Relaxed structures from a DFT study of Ru substituting for Al at the Σ3 (111)[1-10] symmetric tilt grain boundary in CsCl-type IrAl

They can include metastable forms and reference structures, such as a clean host or a free molecule. Learned potentials proposed many of the starting structures, and made any amorphous part.

A periodic cell (Al63Ir64Ru), relaxed in r2SCAN:
128
Lattice="11.9744 0 0 0 11.9744 0 0 0 11.9744" pbc="T T T"
Ir 5.994 0.001 0.001
Ir 8.972 0 0.001
Ir 5.994 2.993 0.001
Ir 8.973 2.993 0.001
Ir 0 5.993 0.002
Ir 2.992 5.993 0.002
Ir 5.989 5.989 0.001
Ir 8.977 5.99 0.001
Ir 0 8.974 0.002
Ir 2.992 8.975 0.001
Ir 5.989 8.978 0.001
Ir 8.978 8.978 0.001
Ru 1.496 1.497 1.497
Al 4.444 1.497 1.497
Al 7.483 1.497 1.497
Al 10.522 1.496 1.497
Al 1.497 4.443 1.497
Al 4.495 4.497 1.497
Al 7.483 4.491 1.497
Al 10.471 4.497 1.497
Al 1.496 7.484 1.497
Al 4.487 7.484 1.497
Al 7.483 7.484 1.497
Al 10.479 7.484 1.497
Al 1.495 10.525 1.497
Al 4.495 10.471 1.497
Al 7.483 10.477 1.497
Al 10.472 10.471 1.497
Ir 5.994 0.001 2.993
Ir 8.972 0.001 2.993
Ir 3.026 3.022 3.028
Ir 5.994 2.993 2.993
Ir 8.972 2.993 2.993
Ir 11.941 3.022 3.027
Ir 0 5.993 2.993
Ir 2.992 5.993 2.993
Ir 5.989 5.99 2.994
Ir 8.978 5.989 2.994
Ir 0 8.975 2.993
Ir 2.991 8.975 2.993
Ir 5.989 8.978 2.994
Ir 8.978 8.978 2.994
Ir 3.025 11.945 3.026
Ir 11.942 11.946 3.028
Al 1.496 1.497 4.445
Al 4.496 1.497 4.497
Al 7.483 1.497 4.489
Al 10.47 1.497 4.497
Al 1.496 4.497 4.495
Al 4.497 4.499 4.497
Al 7.483 4.49 4.488
Al 10.469 4.499 4.497
Al 1.496 7.484 4.488
Al 4.486 7.484 4.487
Al 7.483 7.484 4.492
Al 10.48 7.484 4.487
Al 1.496 10.471 4.495
Al 4.497 10.468 4.498
Al 7.483 10.478 4.487
Al 10.47 10.469 4.497
Ir 0 0.001 5.996
Ir 2.992 0.001 5.995
Ir 5.989 0 5.991
Ir 8.977 0 5.991
Ir 0 2.993 5.995
Ir 2.992 2.993 5.996
Ir 5.989 2.993 5.991
Ir 8.977 2.993 5.991
Ir -0.001 5.989 5.99
Ir 2.992 5.99 5.99
Ir 5.986 5.987 5.988
Ir 8.98 5.987 5.988
Ir -0.001 8.978 5.99
Ir 2.992 8.978 5.99
Ir 5.986 8.98 5.988
Ir 8.98 8.98 5.988
Al 1.496 1.497 7.484
Al 4.488 1.497 7.485
Al 7.483 1.497 7.484
Al 10.478 1.497 7.484
Al 1.496 4.491 7.484
Al 4.487 4.49 7.485
Al 7.483 4.494 7.484
Al 10.479 4.489 7.484
Al 1.496 7.484 7.484
Al 4.491 7.484 7.485
Al 7.483 7.484 7.484
Al 10.475 7.484 7.484
Al 1.496 10.477 7.484
Al 4.487 10.478 7.484
Al 7.483 10.473 7.484
Al 10.479 10.478 7.484
Ir 0 0.001 8.973
Ir 2.992 0 8.974
Ir 5.989 0 8.978
Ir 8.977 0 8.978
Ir 0 2.993 8.974
Ir 2.992 2.993 8.973
Ir 5.989 2.994 8.978
Ir 8.977 2.993 8.978
Ir -0.001 5.989 8.979
Ir 2.992 5.99 8.979
Ir 5.986 5.987 8.981
Ir 8.98 5.987 8.981
Ir -0.001 8.978 8.979
Ir 2.992 8.978 8.978
Ir 5.986 8.98 8.981
Ir 8.98 8.98 8.981
Al 1.495 1.497 10.524
Al 4.496 1.497 10.472
Al 7.483 1.497 10.48
Al 10.47 1.497 10.472
Al 1.496 4.497 10.473
Al 4.497 4.499 10.471
Al 7.483 4.489 10.481
Al 10.469 4.5 10.471
Al 1.496 7.484 10.481
Al 4.486 7.484 10.482
Al 7.483 7.484 10.477
Al 10.48 7.484 10.482
Al 1.495 10.471 10.473
Al 4.497 10.469 10.472
Al 7.483 10.478 10.481
Al 10.47 10.469 10.471
Ir 3.025 3.022 11.941
Ir 11.942 3.023 11.943
Ir 3.025 11.946 11.942
Ir 11.94 11.946 11.941

A periodic cell (Al63Ir64Ru), relaxed in r2SCAN with the first 20 atoms held:
128
Lattice="8.4672 0 0 4.2336 7.3328 0 0 0 28.9184" pbc="T T T"
Al 3.175 0.611 0
Al 7.409 0.611 0
Al 5.292 4.277 0
Al 9.526 4.277 0
Ir 3.175 3.055 1.289
Ir 7.409 3.055 1.289
Ir 5.292 6.722 1.289
Ir 9.526 6.722 1.289
Al 1.058 1.833 1.959
Al 5.292 1.833 1.959
Al 3.175 5.5 1.959
Al 7.409 5.5 1.959
Al 1.058 1.833 26.959
Al 5.292 1.833 26.959
Al 3.175 5.5 26.959
Al 7.409 5.5 26.959
Ir 3.175 3.055 27.63
Ir 7.409 3.055 27.63
Ir 5.292 6.722 27.63
Ir 9.526 6.722 27.63
Ir 3.175 0.61 2.974
Ir 7.409 0.611 2.974
Ir 5.292 4.278 2.974
Ir 9.525 4.278 2.974
Al 3.176 3.056 3.788
Al 7.41 3.056 3.788
Al 5.293 6.722 3.788
Al 9.527 6.722 3.788
Ir 1.059 1.833 4.668
Ir 5.294 1.833 4.668
Ir 3.176 5.5 4.668
Ir 7.41 5.5 4.669
Al 3.177 0.613 5.496
Al 7.411 0.612 5.498
Al 5.293 4.278 5.496
Al 9.528 4.278 5.496
Ir 3.178 3.056 6.386
Ir 7.411 3.055 6.386
Ir 5.294 6.723 6.386
Ir 9.529 6.723 6.386
Al 1.061 1.834 7.239
Al 5.295 1.834 7.238
Al 3.178 5.501 7.238
Al 7.412 5.501 7.239
Ir 3.179 0.614 8.09
Ir 7.412 0.612 8.098
Ir 5.294 4.278 8.09
Ir 9.53 4.278 8.09
Al 3.179 3.057 8.987
Al 7.413 3.058 8.981
Al 5.297 6.723 8.981
Al 9.528 6.723 8.981
Ir 1.063 1.835 9.814
Ir 5.295 1.835 9.814
Ir 3.179 5.5 9.814
Ir 7.413 5.501 9.806
Al 3.179 0.61 10.678
Al 7.413 0.613 10.688
Al 5.299 4.281 10.678
Al 9.527 4.28 10.678
Ir 3.181 3.058 11.54
Ir 7.413 3.073 11.508
Ir 5.31 6.715 11.508
Ir 9.516 6.716 11.507
Al 5.304 1.83 12.512
Al 9.522 1.83 12.511
Al 11.646 5.511 12.512
Al 7.413 5.502 12.552
Ir 3.179 0.645 13.171
Ir 7.413 0.613 13.163
Ir 5.268 4.263 13.171
Ir 9.558 4.263 13.17
Al 7.416 3.042 14.459
Ru 3.18 3.058 14.46
Al 5.284 6.735 14.459
Al 9.547 6.734 14.459
Ir 3.178 0.646 15.748
Ir 5.267 4.264 15.748
Ir 9.556 4.264 15.748
Ir 7.412 0.614 15.757
Al 5.303 1.831 16.407
Al 9.521 1.831 16.408
Al 7.412 5.503 16.367
Al 11.645 5.512 16.407
Ir 3.179 3.059 17.378
Ir 7.412 3.074 17.411
Ir 5.309 6.717 17.411
Ir 9.515 6.717 17.412
Al 3.178 0.611 18.24
Al 7.412 0.614 18.23
Al 5.298 4.282 18.24
Al 9.526 4.281 18.24
Ir 1.062 1.836 19.105
Ir 5.294 1.837 19.105
Ir 3.178 5.501 19.105
Ir 7.411 5.502 19.113
Al 3.177 3.058 19.932
Al 7.412 3.059 19.938
Al 5.296 6.724 19.938
Al 9.527 6.724 19.938
Ir 3.177 0.615 20.829
Ir 7.411 0.613 20.821
Ir 5.293 4.279 20.828
Ir 9.529 4.279 20.829
Al 1.06 1.835 21.68
Al 5.294 1.835 21.68
Al 3.177 5.502 21.68
Al 7.411 5.502 21.68
Ir 3.177 3.057 22.533
Ir 7.41 3.056 22.532
Ir 5.293 6.724 22.532
Ir 9.528 6.724 22.532
Al 3.176 0.613 23.422
Al 7.41 0.613 23.421
Al 5.293 4.279 23.423
Al 9.527 4.279 23.423
Ir 7.409 5.5 24.249
Ir 1.059 1.834 24.25
Ir 5.293 1.834 24.251
Ir 3.176 5.501 24.251
Al 3.176 3.056 25.13
Al 7.409 3.056 25.131
Al 5.293 6.722 25.131
Al 9.526 6.723 25.13
Ir 3.175 0.611 25.945
Ir 7.409 0.611 25.945
Ir 5.292 4.278 25.945
Ir 9.525 4.278 25.945

A periodic cell (Al63Ir64Ru), relaxed in r2SCAN with the first 20 atoms held:
128
Lattice="8.4672 0 0 4.2336 7.3328 0 0 0 28.9184" pbc="T T T"
Al 3.175 0.611 0
Al 7.409 0.611 0
Al 5.292 4.277 0
Al 9.526 4.277 0
Ir 3.175 3.055 1.289
Ir 7.409 3.055 1.289
Ir 5.292 6.722 1.289
Ir 9.526 6.722 1.289
Al 1.058 1.833 1.959
Al 5.292 1.833 1.959
Al 3.175 5.5 1.959
Al 7.409 5.5 1.959
Al 1.058 1.833 26.959
Al 5.292 1.833 26.959
Al 3.175 5.5 26.959
Al 7.409 5.5 26.959
Ir 3.175 3.055 27.63
Ir 7.409 3.055 27.63
Ir 5.292 6.722 27.63
Ir 9.526 6.722 27.63
Ir 3.174 0.611 2.967
Ir 7.409 0.611 2.967
Ir 5.291 4.277 2.968
Ir 9.525 4.277 2.967
Al 3.174 3.055 3.786
Al 7.41 3.055 3.786
Al 5.292 6.723 3.786
Al 9.525 6.722 3.785
Ir 1.058 1.833 4.664
Ir 5.292 1.835 4.657
Ir 3.176 5.499 4.657
Ir 7.407 5.499 4.657
Al 3.175 0.611 5.49
Al 7.409 0.611 5.49
Al 5.292 4.278 5.494
Al 9.526 4.277 5.49
Ir 3.174 3.054 6.375
Ir 7.411 3.054 6.375
Ir 5.292 6.724 6.375
Ir 9.526 6.722 6.365
Al 5.292 1.835 7.226
Al 3.177 5.498 7.226
Al 7.407 5.498 7.226
Al 1.058 1.833 7.254
Ir 3.182 0.607 8.071
Ir 7.402 0.607 8.071
Ir 5.292 4.277 8.082
Ir 9.526 4.285 8.071
Al 3.171 3.053 8.982
Al 7.413 3.052 8.98
Al 5.291 6.726 8.98
Al 9.526 6.722 8.965
Ir 1.058 1.833 9.785
Ir 5.291 1.829 9.786
Ir 7.412 5.501 9.785
Ir 11.638 5.501 9.786
Al 3.152 0.623 10.666
Al 7.431 0.623 10.666
Al 5.291 4.277 10.678
Al 9.525 4.251 10.666
Ir 3.152 3.042 11.497
Ir 7.428 3.042 11.494
Ir 5.29 6.744 11.494
Ir 9.525 6.721 11.472
Al 5.29 1.818 12.45
Al 7.419 5.505 12.447
Al 11.629 5.505 12.45
Ir 3.189 0.595 13.142
Ir 7.389 0.599 13.142
Ir 5.29 4.276 13.136
Ir 9.519 4.296 13.141
Ru 1.071 1.84 14.044
Al 9.53 6.723 14.312
Al 7.259 3.151 14.437
Al 5.3 6.544 14.436
Al 3.341 3.151 14.452
Ir 3.138 0.647 15.722
Ir 7.469 0.647 15.721
Ir 9.537 4.228 15.722
Ir 5.303 4.285 15.814
Al 5.302 1.816 16.403
Al 7.438 5.517 16.403
Al 11.632 5.518 16.403
Al 1.067 1.839 16.553
Ir 3.185 3.062 17.447
Ir 7.416 3.062 17.447
Ir 5.301 6.726 17.447
Ir 9.535 6.728 17.352
Al 3.188 0.613 18.229
Al 7.411 0.613 18.228
Al 9.534 4.289 18.229
Al 5.3 4.283 18.272
Ir 1.066 1.838 19.145
Ir 5.299 1.827 19.113
Ir 7.426 5.51 19.113
Ir 11.64 5.51 19.113
Al 9.533 6.726 19.924
Al 3.182 3.059 19.955
Al 7.416 3.059 19.955
Al 5.298 6.727 19.955
Ir 3.183 0.614 20.835
Ir 7.412 0.614 20.835
Ir 5.298 4.281 20.837
Ir 9.532 4.284 20.835
Al 1.063 1.836 21.7
Al 5.297 1.833 21.686
Al 7.417 5.505 21.686
Al 11.645 5.505 21.686
Ir 3.181 3.059 22.543
Ir 7.412 3.059 22.542
Ir 5.296 6.723 22.542
Ir 9.53 6.725 22.537
Al 3.18 0.613 23.426
Al 7.411 0.613 23.426
Al 5.296 4.28 23.431
Al 9.529 4.281 23.426
Ir 1.061 1.835 24.258
Ir 5.295 1.835 24.256
Ir 3.178 5.501 24.256
Ir 7.411 5.501 24.256
Al 3.177 3.057 25.135
Al 7.411 3.057 25.135
Al 5.294 6.723 25.135
Al 9.528 6.723 25.132
Ir 3.176 0.612 25.948
Ir 7.41 0.612 25.948
Ir 9.527 4.279 25.948
Ir 5.293 4.278 25.95

A periodic cell (Al63Ir64Ru, net moment 1.5 μB), relaxed in r2SCAN with the first 20 atoms held:
128
Lattice="8.4672 0 0 4.2336 7.3328 0 0 0 28.9184" pbc="T T T"
Al 3.175 0.611 0
Al 7.409 0.611 0
Al 5.292 4.277 0
Al 9.526 4.277 0
Ir 3.175 3.055 1.289
Ir 7.409 3.055 1.289
Ir 5.292 6.722 1.289
Ir 9.526 6.722 1.289
Al 1.058 1.833 1.959
Al 5.292 1.833 1.959
Al 3.175 5.5 1.959
Al 7.409 5.5 1.959
Al 1.058 1.833 26.959
Al 5.292 1.833 26.959
Al 3.175 5.5 26.959
Al 7.409 5.5 26.959
Ir 3.175 3.055 27.63
Ir 7.409 3.055 27.63
Ir 5.292 6.722 27.63
Ir 9.526 6.722 27.63
Ir 3.175 0.611 2.973
Ir 7.409 0.611 2.973
Ir 5.292 4.278 2.973
Ir 9.525 4.278 2.973
Al 3.176 3.056 3.788
Al 7.41 3.056 3.788
Al 5.293 6.722 3.788
Al 9.527 6.722 3.788
Ir 1.059 1.833 4.667
Ir 5.293 1.833 4.667
Ir 3.176 5.5 4.667
Ir 7.41 5.5 4.668
Al 3.177 0.613 5.495
Al 7.41 0.612 5.497
Al 5.293 4.278 5.495
Al 9.528 4.278 5.495
Ir 3.177 3.056 6.384
Ir 7.411 3.056 6.384
Ir 5.293 6.723 6.385
Ir 9.528 6.723 6.384
Al 1.061 1.835 7.238
Al 5.295 1.835 7.237
Al 3.178 5.501 7.237
Al 7.411 5.501 7.237
Ir 3.178 0.614 8.088
Ir 7.412 0.613 8.096
Ir 5.294 4.278 8.088
Ir 9.53 4.279 8.088
Al 3.178 3.057 8.983
Al 7.412 3.058 8.979
Al 5.296 6.723 8.979
Al 9.528 6.723 8.979
Ir 1.063 1.836 9.812
Ir 5.294 1.836 9.811
Ir 3.179 5.5 9.811
Ir 7.412 5.501 9.804
Al 3.179 0.61 10.677
Al 7.413 0.613 10.687
Al 5.299 4.281 10.677
Al 9.527 4.281 10.677
Ir 3.18 3.058 11.531
Ir 7.412 3.07 11.504
Ir 5.307 6.717 11.504
Ir 9.519 6.718 11.503
Al 1.058 1.833 12.514
Al 5.3 1.833 12.515
Al 3.179 5.506 12.515
Al 7.413 5.502 12.545
Ir 3.179 0.634 13.17
Ir 7.413 0.613 13.163
Ir 5.278 4.269 13.171
Ir 9.548 4.269 13.17
Al 7.416 3.043 14.459
Ru 3.179 3.058 14.46
Al 5.285 6.734 14.459
Al 9.546 6.734 14.459
Ir 3.179 0.634 15.749
Ir 5.277 4.27 15.748
Ir 9.547 4.27 15.749
Ir 7.412 0.614 15.756
Al 1.058 1.833 16.405
Al 5.299 1.833 16.404
Al 7.412 5.502 16.374
Al 11.646 5.507 16.404
Ir 3.179 3.058 17.387
Ir 7.412 3.071 17.415
Ir 5.306 6.718 17.415
Ir 9.518 6.718 17.416
Al 3.178 0.611 18.242
Al 7.412 0.614 18.232
Al 5.298 4.282 18.242
Al 9.526 4.281 18.242
Ir 1.063 1.836 19.107
Ir 5.294 1.836 19.107
Ir 3.178 5.5 19.107
Ir 7.412 5.502 19.115
Al 3.178 3.057 19.935
Al 7.412 3.058 19.939
Al 5.295 6.724 19.939
Al 9.528 6.724 19.94
Ir 3.178 0.614 20.831
Ir 7.411 0.613 20.823
Ir 5.293 4.279 20.831
Ir 9.529 4.279 20.831
Al 1.061 1.835 21.681
Al 5.294 1.835 21.681
Al 3.177 5.501 21.681
Al 7.411 5.501 21.682
Ir 3.177 3.057 22.534
Ir 7.41 3.056 22.534
Ir 5.293 6.724 22.534
Ir 9.528 6.724 22.534
Al 3.177 0.613 23.423
Al 7.41 0.612 23.422
Al 5.293 4.278 23.424
Al 9.528 4.278 23.423
Ir 1.059 1.834 24.252
Ir 5.293 1.834 24.252
Ir 3.176 5.501 24.252
Ir 7.409 5.5 24.251
Al 3.176 3.056 25.131
Al 7.409 3.056 25.131
Al 5.293 6.722 25.131
Al 9.526 6.722 25.131
Ir 3.175 0.611 25.946
Ir 7.409 0.611 25.946
Ir 5.292 4.278 25.946
Ir 9.525 4.278 25.946

A slab (Al63Ir64Ru), relaxed in r2SCAN with the first 20 atoms held:
128
Lattice="8.4672 0 0 4.2336 7.3328 0 0 0 40.12" pbc="T T F"
Al 5.289 1.839 17.598
Al 9.523 1.839 17.598
Al 7.406 5.506 17.598
Al 11.639 5.506 17.598
Ir 3.172 3.061 18.259
Ir 7.406 3.061 18.259
Ir 5.289 6.728 18.259
Ir 9.523 6.728 18.259
Al 3.172 0.617 19.563
Al 7.406 0.617 19.563
Al 5.289 4.283 19.563
Al 9.523 4.283 19.563
Ir 3.172 3.061 20.841
Ir 7.406 3.061 20.841
Ir 5.289 6.728 20.841
Ir 9.523 6.728 20.841
Al 5.289 1.839 21.519
Al 9.523 1.839 21.519
Al 7.406 5.506 21.519
Al 11.639 5.506 21.519
Ir 3.172 0.624 6.494
Ir 7.406 0.624 6.494
Ir 5.289 4.29 6.494
Ir 9.523 4.29 6.494
Al 5.289 1.844 7.07
Al 9.523 1.844 7.07
Al 7.406 5.511 7.07
Al 11.639 5.511 7.07
Ir 3.172 3.066 8.055
Ir 7.406 3.066 8.055
Ir 5.289 6.733 8.055
Ir 9.523 6.733 8.055
Al 3.172 0.621 8.882
Al 7.406 0.621 8.882
Al 5.289 4.288 8.882
Al 9.523 4.288 8.882
Ir 5.289 1.844 9.762
Ir 9.523 1.844 9.762
Ir 7.406 5.51 9.762
Ir 11.639 5.51 9.762
Al 3.172 3.065 10.567
Al 7.406 3.065 10.567
Al 5.289 6.731 10.567
Al 9.523 6.731 10.567
Ir 3.172 0.62 11.479
Ir 7.406 0.62 11.479
Ir 5.289 4.287 11.479
Ir 9.523 4.287 11.479
Al 5.289 1.842 12.321
Al 9.523 1.842 12.321
Al 7.406 5.508 12.321
Al 11.639 5.508 12.321
Ir 3.172 3.064 13.176
Ir 7.406 3.064 13.176
Ir 5.289 6.73 13.176
Ir 9.523 6.73 13.176
Al 3.172 0.619 14.061
Al 7.406 0.619 14.061
Al 5.289 4.285 14.061
Al 9.523 4.285 14.061
Ir 5.289 1.841 14.89
Ir 9.523 1.841 14.89
Ir 7.406 5.507 14.89
Ir 11.639 5.507 14.89
Al 3.172 3.063 15.764
Al 7.406 3.063 15.764
Al 5.289 6.729 15.764
Al 9.523 6.729 15.764
Ir 3.172 0.619 16.582
Ir 7.406 0.619 16.582
Ir 5.289 4.285 16.582
Ir 9.523 4.285 16.581
Ir 3.172 0.617 22.522
Ir 7.406 0.617 22.522
Ir 5.289 4.284 22.524
Ir 9.523 4.284 22.522
Al 3.171 3.059 23.338
Al 7.407 3.059 23.338
Al 5.289 6.728 23.337
Al 9.523 6.727 23.338
Ir 5.289 1.838 24.215
Ir 9.523 1.838 24.221
Ir 7.406 5.505 24.214
Ir 11.639 5.505 24.215
Al 3.171 0.616 25.045
Al 7.407 0.616 25.045
Al 5.289 4.282 25.047
Al 9.523 4.281 25.046
Ir 3.169 3.058 25.926
Ir 7.409 3.058 25.926
Ir 5.289 6.73 25.926
Ir 9.522 6.726 25.927
Al 5.289 1.84 26.784
Al 9.522 1.837 26.822
Al 7.403 5.502 26.784
Al 11.641 5.502 26.784
Ir 3.172 0.615 27.633
Ir 7.405 0.615 27.633
Ir 5.289 4.281 27.63
Ir 9.522 4.282 27.633
Al 3.165 3.055 28.504
Al 7.412 3.055 28.504
Al 5.289 6.733 28.504
Al 9.522 6.725 28.512
Ir 5.289 1.838 29.341
Ir 7.404 5.503 29.342
Ir 11.64 5.503 29.342
Ir 9.522 1.836 29.421
Al 3.172 0.615 30.242
Al 7.405 0.615 30.242
Al 5.289 4.281 30.248
Al 9.522 4.282 30.242
Ir 3.18 3.064 31.017
Ir 7.397 3.064 31.017
Ir 5.289 6.716 31.018
Ir 9.522 6.726 31.03
Al 5.289 1.84 32.11
Al 7.404 5.503 32.109
Al 11.641 5.503 32.109
Ru 9.522 1.837 32.471
Ir 3.227 0.583 32.712
Ir 7.35 0.583 32.712
Ir 5.289 4.282 32.746
Ir 9.522 4.346 32.713
Al 3.169 3.058 33.565
Al 7.408 3.058 33.565
Al 5.288 6.728 33.567
Al 9.522 6.727 33.593

A slab (Al63Ir64Ru), relaxed in r2SCAN with the first 20 atoms held:
128
Lattice="8.4672 0 0 4.2336 7.3328 0 0 0 40.12" pbc="T T F"
Al 5.289 1.839 17.598
Al 9.523 1.839 17.598
Al 7.406 5.506 17.598
Al 11.639 5.506 17.598
Ir 3.172 3.061 18.259
Ir 7.406 3.061 18.259
Ir 5.289 6.728 18.259
Ir 9.523 6.728 18.259
Al 3.172 0.617 19.563
Al 7.406 0.617 19.563
Al 5.289 4.283 19.563
Al 9.523 4.283 19.563
Ir 3.172 3.061 20.841
Ir 7.406 3.061 20.841
Ir 5.289 6.728 20.841
Ir 9.523 6.728 20.841
Al 5.289 1.839 21.519
Al 9.523 1.839 21.519
Al 7.406 5.506 21.519
Al 11.639 5.506 21.519
Ir 3.172 0.618 6.494
Ir 7.405 0.618 6.494
Ir 5.289 4.285 6.494
Ir 9.522 4.285 6.494
Al 5.289 1.839 7.069
Al 9.522 1.839 7.069
Al 7.405 5.506 7.069
Al 11.639 5.506 7.069
Ir 3.172 3.061 8.055
Ir 7.405 3.061 8.055
Ir 5.289 6.728 8.055
Ir 9.522 6.728 8.055
Al 3.172 0.617 8.882
Al 7.405 0.617 8.882
Al 5.289 4.283 8.882
Al 9.522 4.283 8.882
Ir 5.289 1.839 9.762
Ir 9.522 1.839 9.762
Ir 7.406 5.505 9.762
Ir 11.639 5.505 9.762
Al 3.172 3.06 10.568
Al 7.406 3.06 10.568
Al 5.289 6.727 10.568
Al 9.522 6.727 10.568
Ir 3.172 0.617 11.48
Ir 7.406 0.617 11.48
Ir 5.289 4.283 11.48
Ir 9.522 4.283 11.48
Al 5.289 1.838 12.322
Al 9.522 1.838 12.322
Al 7.406 5.505 12.322
Al 11.639 5.505 12.322
Ir 3.172 3.061 13.176
Ir 7.406 3.061 13.176
Ir 5.289 6.727 13.176
Ir 9.523 6.727 13.176
Al 3.172 0.616 14.061
Al 7.406 0.616 14.061
Al 5.289 4.283 14.062
Al 9.523 4.283 14.062
Ir 5.289 1.839 14.891
Ir 9.523 1.839 14.891
Ir 7.406 5.505 14.891
Ir 11.639 5.505 14.891
Al 3.172 3.061 15.764
Al 7.406 3.061 15.764
Al 5.289 6.727 15.764
Al 9.523 6.727 15.764
Ir 3.172 0.618 16.582
Ir 7.406 0.618 16.582
Ir 5.289 4.284 16.583
Ir 9.523 4.284 16.582
Ir 3.172 0.616 22.522
Ir 7.406 0.616 22.523
Ir 5.289 4.283 22.522
Ir 9.522 4.283 22.523
Al 3.172 3.059 23.339
Al 7.406 3.059 23.338
Al 5.289 6.725 23.338
Al 9.523 6.725 23.338
Ir 5.289 1.837 24.216
Ir 9.522 1.837 24.216
Ir 7.405 5.503 24.217
Ir 11.639 5.504 24.216
Al 3.172 0.615 25.046
Al 7.405 0.614 25.049
Al 5.288 4.28 25.046
Al 9.523 4.28 25.046
Ir 3.172 3.057 25.93
Ir 7.405 3.056 25.928
Ir 5.288 6.724 25.928
Ir 9.523 6.724 25.928
Al 5.288 1.834 26.789
Al 9.523 1.834 26.789
Al 7.405 5.501 26.789
Al 11.639 5.5 26.79
Ir 3.172 0.614 27.635
Ir 7.405 0.612 27.644
Ir 5.286 4.276 27.635
Ir 9.524 4.276 27.635
Al 3.171 3.055 28.52
Al 7.405 3.055 28.507
Al 5.288 6.721 28.507
Al 9.522 6.721 28.507
Ir 7.405 5.499 29.345
Ir 5.291 1.83 29.358
Ir 9.519 1.83 29.358
Ir 11.639 5.503 29.358
Al 3.171 0.608 30.244
Al 5.29 4.278 30.243
Al 9.52 4.278 30.243
Al 7.405 0.61 30.277
Ir 7.405 3.073 31.027
Ir 5.306 6.71 31.029
Ir 9.504 6.71 31.029
Ir 3.171 3.054 31.07
Al 5.293 1.829 32.127
Al 9.517 1.829 32.127
Al 11.638 5.505 32.13
Al 7.405 5.497 32.211
Ir 3.171 0.645 32.741
Ir 5.256 4.258 32.74
Ir 9.554 4.258 32.74
Ir 7.405 0.611 32.78
Al 7.405 3.048 33.589
Al 5.283 6.721 33.591
Al 9.526 6.721 33.591
Ru 3.171 3.049 33.721

A slab (Al63Ir64Ru), relaxed in r2SCAN with the first 20 atoms held:
128
Lattice="8.4672 0 0 4.2336 7.3328 0 0 0 40.12" pbc="T T F"
Al 5.289 1.839 17.598
Al 9.523 1.839 17.598
Al 7.406 5.506 17.598
Al 11.639 5.506 17.598
Ir 3.172 3.061 18.259
Ir 7.406 3.061 18.259
Ir 5.289 6.728 18.259
Ir 9.523 6.728 18.259
Al 3.172 0.617 19.563
Al 7.406 0.617 19.563
Al 5.289 4.283 19.563
Al 9.523 4.283 19.563
Ir 3.172 3.061 20.841
Ir 7.406 3.061 20.841
Ir 5.289 6.728 20.841
Ir 9.523 6.728 20.841
Al 5.289 1.839 21.519
Al 9.523 1.839 21.519
Al 7.406 5.506 21.519
Al 11.639 5.506 21.519
Ru 3.172 3.055 5.474
Ir 7.406 0.616 6.47
Ir 3.172 0.726 6.489
Ir 5.189 4.226 6.487
Ir 9.622 4.226 6.487
Al 7.406 5.501 6.892
Al 5.327 1.816 7.038
Al 9.484 1.816 7.038
Al 11.639 5.549 7.037
Ir 7.406 3.113 8.035
Ir 5.335 6.699 8.035
Ir 9.476 6.699 8.035
Ir 3.172 3.059 8.092
Al 3.172 0.6 8.902
Al 7.406 0.615 8.851
Al 5.302 4.29 8.901
Al 9.509 4.29 8.901
Ir 1.066 1.845 9.753
Ir 5.278 1.845 9.753
Ir 3.172 5.491 9.752
Ir 7.406 5.505 9.766
Al 3.172 3.06 10.629
Al 7.406 3.057 10.552
Al 5.286 6.728 10.552
Al 9.525 6.728 10.552
Ir 3.172 0.61 11.485
Ir 7.406 0.616 11.455
Ir 5.294 4.285 11.485
Ir 9.518 4.285 11.485
Al 5.291 1.837 12.318
Al 9.52 1.837 12.318
Al 7.406 5.505 12.32
Al 11.639 5.508 12.318
Ir 3.172 3.06 13.188
Ir 7.406 3.056 13.173
Ir 5.285 6.729 13.173
Ir 9.527 6.729 13.173
Al 3.172 0.615 14.064
Al 7.406 0.617 14.056
Al 5.291 4.284 14.064
Al 9.521 4.284 14.064
Ir 5.289 1.839 14.892
Ir 9.522 1.839 14.892
Ir 7.406 5.506 14.889
Ir 11.639 5.506 14.892
Al 3.172 3.061 15.769
Al 7.406 3.06 15.763
Al 5.288 6.728 15.762
Al 9.524 6.728 15.762
Ir 3.172 0.616 16.583
Ir 7.406 0.618 16.581
Ir 5.29 4.285 16.584
Ir 9.521 4.285 16.584
Ir 3.172 0.617 22.524
Ir 7.406 0.617 22.523
Ir 5.289 4.283 22.524
Ir 9.523 4.283 22.524
Al 3.172 3.059 23.343
Al 7.406 3.06 23.337
Al 5.289 6.726 23.338
Al 9.522 6.726 23.338
Ir 5.29 1.837 24.216
Ir 9.522 1.837 24.216
Ir 7.406 5.504 24.217
Ir 11.639 5.504 24.216
Al 3.172 0.617 25.048
Al 7.406 0.614 25.049
Al 5.286 4.279 25.048
Al 9.525 4.279 25.048
Ir 3.172 3.058 25.936
Ir 7.406 3.059 25.925
Ir 5.291 6.723 25.925
Ir 9.521 6.723 25.925
Al 5.287 1.837 26.79
Al 9.525 1.836 26.79
Al 7.406 5.502 26.796
Al 11.639 5.499 26.79
Ir 3.172 0.618 27.635
Ir 7.406 0.612 27.633
Ir 5.284 4.276 27.635
Ir 9.528 4.276 27.635
Al 7.406 3.059 28.499
Al 5.292 6.721 28.5
Al 9.52 6.721 28.5
Al 3.172 3.056 28.572
Ir 5.297 1.829 29.352
Ir 9.515 1.829 29.352
Ir 7.406 5.501 29.363
Ir 11.639 5.51 29.352
Al 3.172 0.617 30.243
Al 5.285 4.276 30.242
Al 9.527 4.276 30.242
Al 7.406 0.612 30.273
Ir 7.406 3.033 31.006
Ir 5.269 6.734 31.009
Ir 9.542 6.734 31.009
Ir 3.172 3.056 31.102
Al 1.082 1.85 32.13
Al 5.263 1.85 32.13
Al 3.172 5.469 32.131
Al 7.406 5.502 32.131
Ir 3.172 0.562 32.697
Ir 5.335 4.305 32.696
Ir 9.477 4.305 32.696
Ir 7.406 0.612 32.789
Al 7.406 3.059 33.577
Al 5.292 6.718 33.579
Al 9.52 6.718 33.579
